Relaxed structures from a DFT study of the step SiMe3(NMe2) → SiMe3* + NMe2* on bare monoclinic HfO2(-111)

They can include metastable forms, forms that only their symmetry keeps from distorting, and reference structures, such as a clean host or a free molecule. Many lattices were held, and may come from another functional. Learned potentials proposed many of the starting structures, and made any amorphous part.

A slab (5 C, 15 H, 36 Hf, 1 N, 72 O and 1 Si atoms), relaxed in r2SCAN+rVV10 with the first 36 atoms held:
130
Lattice="11.8704 0 0 -4.9449 11.0328 0 0 0 22" pbc="T T F"
O 7.924 3.174 4.75
O 2.319 6.852 4.75
O -3.286 10.529 4.75
O 10.59 0.416 5.198
O 4.985 4.093 5.198
O -0.62 7.771 5.198
O 4.385 0.5 5.303
O -1.22 4.177 5.303
O 5.045 7.855 5.303
O 8.164 0.628 5.699
Hf 9.442 2.306 5.654
O 2.559 4.306 5.699
Hf 3.837 5.984 5.654
O -3.046 7.983 5.699
Hf -1.768 9.662 5.654
O 1.771 1.988 5.886
Hf 3.79 2.556 5.91
O 8.036 5.665 5.886
Hf -1.815 6.234 5.91
O 2.431 9.343 5.886
Hf 4.451 9.911 5.91
Hf 6.25 0.095 6.195
Hf 0.579 0.316 6.175
Hf 0.645 3.773 6.195
Hf 6.844 3.994 6.175
Hf 6.91 7.45 6.195
Hf 1.239 7.671 6.175
O 5.826 2.098 6.693
O 0.221 5.776 6.693
O 6.486 9.454 6.693
O -0.571 2.208 6.904
O 5.695 5.886 6.904
O 0.09 9.564 6.904
O 8.513 3.06 7.242
O 2.908 6.738 7.242
O -2.697 10.416 7.242
O 3.74 2.889 7.88
O -1.874 6.585 7.881
O 4.398 10.251 7.879
O 1.033 3.862 8.243
O 6.635 0.179 8.252
O 7.301 7.536 8.251
O 0.22 0.263 8.479
O 6.497 3.944 8.48
O 0.894 7.633 8.484
Hf 5.487 2.019 8.778
Hf -0.123 5.71 8.762
Hf 6.167 9.376 8.791
O -1.395 4.109 8.918
O 4.881 7.781 8.928
O 4.213 0.428 8.967
Hf -0.285 2.247 9.012
Hf 5.987 5.924 9.021
Hf 0.358 9.619 9.064
Hf 8.54 3.547 9.248
Hf 2.941 7.206 9.223
O 9.647 1.674 9.34
O 4.043 5.351 9.325
O -1.566 9.032 9.322
Hf -2.693 10.872 9.254
Hf 8.38 0.088 9.477
Hf 2.769 3.758 9.48
Hf -2.854 7.461 9.527
O 1.759 1.839 9.78
O 8.028 5.522 9.802
O 2.421 9.189 9.806
O 7.219 1.92 10.024
O 1.627 5.608 10.011
O -3.982 9.287 10.041
O 4.527 2.889 10.383
O -1.095 6.552 10.359
O 5.138 10.199 10.379
O -0.247 2.782 10.998
O 6.016 6.418 11.031
O 0.436 10.091 11.103
O 3.243 7.275 11.342
O 8.814 3.573 11.363
O -2.355 10.954 11.369
O 8.034 0.001 11.577
O 2.446 3.692 11.559
O -3.198 7.358 11.617
Hf 1.396 1.804 12.037
Hf 2.127 9.089 11.968
Hf 7.585 1.996 12.072
Hf 7.701 5.469 12.085
Hf 2.037 5.684 12.063
O 0.175 0.157 12.172
Hf -3.542 9.4 12.243
Hf 4.482 3.229 12.346
Hf -1.088 6.857 12.308
Hf 5.134 10.598 12.334
O 6.487 3.79 12.378
O 0.954 7.462 12.421
O 5.687 1.448 12.649
Hf -1.199 3.481 12.597
O 0.139 5.131 12.565
Hf 5.11 7.172 12.621
O -1.431 8.835 12.595
O 6.363 8.879 12.665
Hf -0.71 10.833 12.681
O 9.468 1.61 12.955
O 3.262 1.727 13.031
O 3.891 5.299 12.961
O -2.317 5.336 13.072
O 3.906 9.035 13.058
O 0.314 2.597 13.491
O 6.614 6.288 13.529
O 1.068 9.96 13.644
N -2.713 10.248 14.157
H -3.408 8.16 14.252
H 1.692 1.208 14.665
C -2.817 8.927 14.815
C 1.552 0.192 15.019
H -1.845 8.461 15.008
H 0.467 0.016 15.082
H 8.048 0.774 15.169
H 2.369 7.656 15.315
Si 1.431 9.944 15.263
H 3.896 10.232 15.324
H 0.626 7.616 15.611
C 3.033 10.823 15.643
H 4.845 0.816 15.738
C 1.546 8.169 15.826
H -3.365 9.01 15.759
H 1.953 0.15 16.041
H -0.9 10.311 16.073
C 0.052 10.841 16.144
H 3.118 10.979 16.724
H 1.736 8.097 16.902
H 0.289 10.958 17.206

A slab (5 C, 15 H, 36 Hf, 1 N, 72 O and 1 Si atoms), relaxed in rev-vdW-DF2 with the first 36 atoms held:
130
Lattice="11.8704 0 0 -4.9449 11.0328 0 0 0 22" pbc="T T F"
O 7.924 3.174 4.75
O 2.319 6.852 4.75
O -3.286 10.529 4.75
O 10.59 0.416 5.198
O 4.985 4.093 5.198
O -0.62 7.771 5.198
O 4.385 0.5 5.303
O -1.22 4.177 5.303
O 5.045 7.855 5.303
O 8.164 0.628 5.699
Hf 9.442 2.306 5.654
O 2.559 4.306 5.699
Hf 3.837 5.984 5.654
O -3.046 7.983 5.699
Hf -1.768 9.662 5.654
O 1.771 1.988 5.886
Hf 3.79 2.556 5.91
O 8.036 5.665 5.886
Hf -1.815 6.234 5.91
O 2.431 9.343 5.886
Hf 4.451 9.911 5.91
Hf 6.25 0.095 6.195
Hf 0.579 0.316 6.175
Hf 0.645 3.773 6.195
Hf 6.844 3.994 6.175
Hf 6.91 7.45 6.195
Hf 1.239 7.671 6.175
O 5.826 2.098 6.693
O 0.221 5.776 6.693
O 6.486 9.454 6.693
O -0.571 2.208 6.904
O 5.695 5.886 6.904
O 0.09 9.564 6.904
O 8.513 3.06 7.242
O 2.908 6.738 7.242
O -2.697 10.416 7.242
O 3.736 2.888 7.893
O -1.878 6.585 7.894
O 4.394 10.25 7.893
O 6.638 0.181 8.264
O 1.037 3.865 8.254
O 7.305 7.538 8.263
O 0.218 0.26 8.496
O 6.495 3.941 8.497
O 0.892 7.63 8.501
Hf 5.485 2.017 8.792
Hf -0.125 5.708 8.775
Hf 6.165 9.374 8.806
O -1.4 4.106 8.934
O 4.875 7.778 8.945
O 4.208 0.425 8.987
Hf -0.282 2.25 9.031
Hf 5.99 5.926 9.042
Hf 0.362 9.621 9.089
Hf 2.933 7.2 9.243
Hf 8.532 3.539 9.268
O 4.043 5.347 9.345
O -1.566 9.027 9.344
Hf -2.7 10.864 9.276
O 9.646 1.67 9.359
Hf 8.378 0.081 9.506
Hf 2.768 3.752 9.509
Hf -2.856 7.455 9.557
O 1.755 1.835 9.807
O 8.024 5.519 9.829
O 2.416 9.186 9.836
O 1.62 5.6 10.046
O 7.212 1.911 10.059
O -3.988 9.28 10.077
O 4.53 2.88 10.418
O -1.092 6.542 10.394
O 5.14 10.189 10.414
O -0.255 2.777 11.035
O 6.008 6.413 11.07
O 0.426 10.084 11.145
O 8.815 3.569 11.395
O 3.241 7.273 11.374
O -2.354 10.952 11.408
O 2.445 3.683 11.599
O 3.086 11.025 11.618
O -3.201 7.35 11.658
Hf 2.119 9.083 12.018
Hf 1.394 1.798 12.079
Hf 7.583 1.99 12.117
Hf 7.698 5.461 12.132
Hf 2.036 5.679 12.109
O 0.17 0.149 12.218
Hf -3.543 9.395 12.295
Hf 4.476 3.22 12.395
O 6.482 3.785 12.43
Hf -1.093 6.844 12.354
Hf 5.128 10.587 12.381
O 0.949 7.455 12.483
O 0.138 5.118 12.621
O 5.685 1.44 12.708
Hf -1.205 3.468 12.652
Hf 5.105 7.161 12.677
O -1.436 8.826 12.655
O 6.361 8.87 12.727
Hf -0.715 10.826 12.746
O 9.46 1.602 13.018
O 3.883 5.292 13.025
O 3.254 1.72 13.099
O -2.323 5.325 13.137
O 3.898 9.024 13.122
O 0.314 2.581 13.548
O 6.614 6.277 13.589
O 1.068 9.953 13.713
N -2.718 10.237 14.228
H -3.416 8.138 14.314
H 1.694 1.207 14.75
C -2.821 8.908 14.883
C 1.555 0.182 15.104
H -1.841 8.439 15.079
H 0.461 0.003 15.176
H 8.08 0.768 15.251
Si 1.444 9.935 15.349
H 2.371 7.621 15.414
H 3.928 10.209 15.403
H 0.613 7.6 15.71
C 3.062 10.808 15.725
H -3.373 8.988 15.834
H 4.88 0.838 15.854
C 1.546 8.15 15.921
H 1.966 0.133 16.13
H -0.896 10.327 16.171
C 0.07 10.846 16.246
H 3.145 10.96 16.815
H 1.734 8.091 17.006
H 0.318 10.94 17.317

A slab (5 C, 15 H, 36 Hf, 1 N, 72 O and 1 Si atoms), relaxed in PBEsol with the first 36 atoms held:
130
Lattice="11.8704 0 0 -4.9449 11.0328 0 0 0 22" pbc="T T F"
O 7.924 3.174 4.75
O 2.319 6.852 4.75
O -3.286 10.529 4.75
O 10.59 0.416 5.198
O 4.985 4.093 5.198
O -0.62 7.771 5.198
O 4.385 0.5 5.303
O -1.22 4.177 5.303
O 5.045 7.855 5.303
O 8.164 0.628 5.699
Hf 9.442 2.306 5.654
O 2.559 4.306 5.699
Hf 3.837 5.984 5.654
O -3.046 7.983 5.699
Hf -1.768 9.662 5.654
O 1.771 1.988 5.886
Hf 3.79 2.556 5.91
O 8.036 5.665 5.886
Hf -1.815 6.234 5.91
O 2.431 9.343 5.886
Hf 4.451 9.911 5.91
Hf 6.25 0.095 6.195
Hf 0.579 0.316 6.175
Hf 0.645 3.773 6.195
Hf 6.844 3.994 6.175
Hf 6.91 7.45 6.195
Hf 1.239 7.671 6.175
O 5.826 2.098 6.693
O 0.221 5.776 6.693
O 6.486 9.454 6.693
O -0.571 2.208 6.904
O 5.695 5.886 6.904
O 0.09 9.564 6.904
O 8.513 3.06 7.242
O 2.908 6.738 7.242
O -2.697 10.416 7.242
O 3.737 2.883 7.881
O -1.876 6.579 7.881
O 4.396 10.245 7.881
O 1.03 3.862 8.242
O 6.632 0.179 8.253
O 7.299 7.537 8.251
O 0.221 0.259 8.477
O 6.497 3.941 8.478
O 0.894 7.631 8.483
Hf 5.484 2.012 8.773
Hf -0.127 5.704 8.757
Hf 6.164 9.371 8.787
O -1.398 4.105 8.925
O 4.877 7.778 8.933
O 4.21 0.424 8.975
Hf -0.284 2.246 9.009
Hf 5.988 5.923 9.019
Hf 0.359 9.619 9.072
Hf 8.533 3.541 9.25
Hf 2.934 7.204 9.226
O 9.644 1.673 9.335
O 4.042 5.351 9.324
O -1.569 9.03 9.318
Hf -2.699 10.866 9.256
Hf 8.378 0.087 9.483
Hf 2.768 3.758 9.484
Hf -2.856 7.461 9.531
O 1.752 1.836 9.782
O 8.023 5.519 9.804
O 2.415 9.187 9.813
O 7.217 1.914 10.025
O 1.625 5.603 10.011
O -3.984 9.283 10.05
O 4.526 2.89 10.377
O -1.096 6.553 10.354
O 5.141 10.203 10.377
O -0.255 2.769 11
O 6.013 6.414 11.031
O 0.425 10.072 11.116
O 3.231 7.273 11.346
O 8.806 3.568 11.366
O -2.36 10.95 11.37
O 2.441 3.685 11.56
O -3.202 7.351 11.617
O 3.084 11.026 11.579
Hf 1.39 1.794 12.036
Hf 2.114 9.08 11.98
Hf 7.581 1.99 12.073
Hf 7.697 5.459 12.083
Hf 2.036 5.679 12.061
O 0.173 0.144 12.195
Hf -3.539 9.396 12.245
Hf 4.479 3.222 12.34
Hf -1.094 6.845 12.303
Hf 5.127 10.587 12.332
O 6.482 3.783 12.385
O 0.947 7.45 12.438
Hf -1.202 3.471 12.597
O 0.134 5.121 12.563
Hf 5.109 7.162 12.62
O -1.443 8.826 12.599
O 5.68 1.445 12.653
O 6.361 8.87 12.669
Hf -0.723 10.828 12.701
O 9.46 1.603 12.957
O 3.258 1.724 13.028
O 3.888 5.292 12.958
O -2.319 5.329 13.069
O 3.907 9.028 13.056
O 0.309 2.586 13.492
O 6.61 6.278 13.529
O 1.059 9.951 13.663
H -3.444 8.209 14.243
N -2.657 10.277 14.158
H 1.752 1.251 14.656
C -2.803 8.96 14.801
C 1.621 0.225 15.021
H -1.842 8.443 14.977
H 0.529 0.045 15.104
H 8.154 0.686 15.152
Si 1.429 9.942 15.297
H 2.254 7.595 15.392
H 3.908 10.087 15.351
H 0.505 7.659 15.741
C 3.079 10.746 15.658
H 4.976 0.916 15.819
H -3.339 9.056 15.762
C 1.467 8.173 15.907
H 2.04 0.191 16.048
H -0.907 10.448 16.041
C 0.088 10.905 16.176
H 3.169 10.924 16.744
H 1.685 8.136 16.989
H 0.296 10.942 17.26
